Relaxed structures from a DFT study of Cl on C's site in SiC (F-43m); 3C polytype

They can include metastable forms, forms that only their symmetry keeps from distorting, and reference structures, such as a clean host or a free molecule. Many lattices were held, and may come from another functional. Learned potentials proposed many of the starting structures, and made any amorphous part.

A supercell with the defect (107 C, 1 Cl and 108 Si atoms, charge +2, net moment 1 μB), relaxed in HSE06:
216
Lattice="0 13.0701 0 -13.0701 0 0 0 0 13.0701" pbc="T T T"
Si -8.686 4.356 -0.001
C -11.981 1.085 1.089
C -7.613 1.078 1.085
C -3.279 1.078 1.093
C -9.779 3.244 1.082
C -1.112 3.245 1.096
C -5.446 3.266 1.089
Cl -11.981 5.446 1.089
C -7.619 5.446 1.089
C -3.272 5.446 1.089
C -9.78 7.647 1.096
C -5.446 7.626 1.089
C -1.113 7.648 1.082
C -11.981 9.807 1.089
C -7.613 9.814 1.093
C -3.279 9.814 1.085
C -9.8 11.981 1.089
C -5.446 11.981 1.089
C -1.091 11.981 1.089
Si -8.674 2.139 2.192
Si -4.364 2.175 2.181
Si -0.001 2.151 2.179
Si -6.525 4.352 2.183
Si -2.206 4.356 2.179
Si -8.686 6.536 2.179
Si -4.367 6.539 2.183
Si -10.89 8.741 2.179
Si -6.528 8.717 2.182
Si -2.218 8.753 2.192
Si -8.71 10.899 2.182
Si -4.365 10.9 2.182
Si -0.004 10.902 2.183
Si -10.887 13.06 2.182
Si -6.527 13.062 2.182
Si -2.182 13.064 2.182
Si -10.647 4.112 2.423
Si -0.244 6.779 2.422
C -9.799 1.082 3.271
C -5.445 1.087 3.269
C -1.09 1.088 3.268
C -11.987 3.244 3.29
C -7.617 3.264 3.271
C -3.268 3.267 3.268
C -5.446 5.446 3.269
C -1.112 5.439 3.29
C -9.779 5.453 3.291
C -11.974 7.648 3.291
C -7.623 7.625 3.268
C -3.275 7.628 3.271
C -9.802 9.804 3.268
C -5.447 9.805 3.269
C -1.093 9.81 3.271
C -11.981 11.981 3.269
C -7.622 11.98 3.269
C -3.27 11.982 3.269
Si -10.878 2.139 4.396
Si -6.525 2.171 4.364
Si -2.18 2.177 4.358
Si -8.674 4.343 4.396
Si -4.364 4.353 4.36
Si -0.001 4.356 4.384
Si -10.89 6.536 4.384
Si -6.528 6.538 4.36
Si -2.218 6.549 4.395
Si -8.712 8.715 4.358
Si -4.366 8.721 4.364
Si -0.014 8.753 4.396
Si -10.888 10.899 4.36
Si -6.533 10.893 4.36
Si -2.186 10.902 4.364
Si -8.706 13.06 4.364
Si -4.358 13.069 4.36
Si -0.003 13.064 4.36
C -7.623 1.088 5.447
C -3.267 1.09 5.445
C -5.445 3.266 5.448
C -1.09 3.267 5.446
C -9.802 7.625 5.447
C -5.447 7.626 5.448
C -7.625 9.802 5.445
C -3.269 9.805 5.447
C -9.801 11.98 5.448
C -5.446 11.981 5.446
C -1.091 11.982 5.448
C -11.985 1.078 5.457
C -9.799 3.264 5.453
C -11.981 5.446 5.45
C -3.279 5.442 5.457
C -7.613 5.45 5.457
C -1.093 7.628 5.453
C -11.977 9.814 5.457
Si -8.706 2.171 6.544
Si -4.358 2.175 6.536
Si -0.003 2.175 6.541
Si -10.887 4.352 6.545
Si -6.527 4.353 6.543
Si -2.182 4.353 6.541
Si -8.709 6.539 6.541
Si -4.365 6.539 6.543
Si -0.004 6.54 6.545
Si -10.888 8.717 6.541
Si -6.533 8.716 6.536
Si -2.186 8.721 6.544
Si -8.71 10.893 6.536
Si -4.359 10.894 6.538
Si -0.004 10.9 6.543
Si -10.888 13.062 6.543
Si -6.532 13.067 6.537
Si -2.181 13.069 6.536
C -9.801 1.087 7.625
C -5.446 1.088 7.624
C -1.091 1.087 7.623
C -11.981 3.266 7.624
C -7.622 3.266 7.625
C -3.27 3.266 7.623
C -9.8 5.446 7.624
C -5.446 5.446 7.624
C -1.091 5.446 7.624
C -11.981 7.626 7.624
C -7.622 7.626 7.623
C -3.27 7.626 7.625
C -9.801 9.805 7.623
C -5.446 9.804 7.624
C -1.091 9.805 7.625
C -11.981 11.981 7.624
C -7.623 11.981 7.624
C -3.268 11.981 7.624
Si -10.888 2.175 8.706
Si -6.533 2.175 8.712
Si -2.186 2.171 8.703
Si -8.71 4.353 8.706
Si -4.365 4.353 8.705
Si -0.004 4.352 8.703
Si -10.887 6.539 8.703
Si -6.527 6.539 8.705
Si -2.182 6.539 8.706
Si -8.706 8.721 8.703
Si -4.358 8.717 8.712
Si -0.004 8.717 8.706
Si -10.888 10.9 8.705
Si -6.532 10.895 8.71
Si -2.182 10.893 8.712
Si -8.71 13.069 8.712
Si -4.359 13.067 8.711
Si -0.004 13.062 8.705
C -11.977 1.078 9.791
C -7.625 1.09 9.803
C -3.269 1.088 9.8
C -9.802 3.267 9.801
C -5.447 3.266 9.8
C -1.093 3.264 9.795
C -11.981 5.446 9.798
C -7.613 5.441 9.791
C -3.279 5.45 9.791
C -9.799 7.628 9.794
C -5.445 7.626 9.8
C -1.09 7.625 9.801
C -11.985 9.814 9.791
C -7.622 9.805 9.8
C -3.267 9.802 9.803
C -9.801 11.982 9.8
C -5.446 11.981 9.801
C -1.091 11.98 9.8
Si -0.014 2.139 10.852
Si -8.711 2.177 10.89
Si -4.366 2.171 10.884
Si -2.218 4.343 10.852
Si -10.89 4.356 10.864
Si -6.528 4.353 10.888
Si -8.675 6.549 10.853
Si -4.363 6.539 10.888
Si -0.001 6.536 10.864
Si -6.525 8.721 10.884
Si -2.18 8.715 10.89
Si -10.878 8.752 10.853
Si -8.706 10.902 10.884
Si -4.358 10.893 10.888
Si -0.004 10.899 10.888
Si -10.888 13.064 10.888
Si -6.533 13.069 10.889
Si -2.186 13.061 10.884
C -9.802 1.088 11.98
C -5.447 1.087 11.979
C -1.093 1.082 11.977
C -11.974 3.244 11.957
C -7.623 3.267 11.98
C -3.275 3.264 11.977
C -9.78 5.439 11.958
C -5.446 5.446 11.979
C -1.112 5.453 11.957
C -11.987 7.647 11.958
C -7.617 7.628 11.977
C -3.269 7.625 11.98
C -9.799 9.81 11.977
C -5.445 9.805 11.979
C -1.09 9.804 11.98
C -11.981 11.981 11.979
C -7.622 11.982 11.979
C -3.27 11.98 11.979
Si -0.244 4.113 12.825
Si -10.653 6.774 12.831
Si -2.218 2.139 13.056
Si -10.89 2.151 13.069
Si -6.528 2.175 13.066
Si -4.367 4.352 13.066
Si -6.525 6.54 13.066
Si -2.206 6.536 13.068
Si -4.363 8.717 13.066
Si -0.001 8.741 13.069
Si -8.675 8.752 13.056
Si -10.887 10.902 13.066
Si -6.527 10.9 13.066
Si -2.182 10.899 13.066
Si -8.709 13.064 13.066
Si -4.365 13.062 13.066
Si -0.004 13.06 13.065
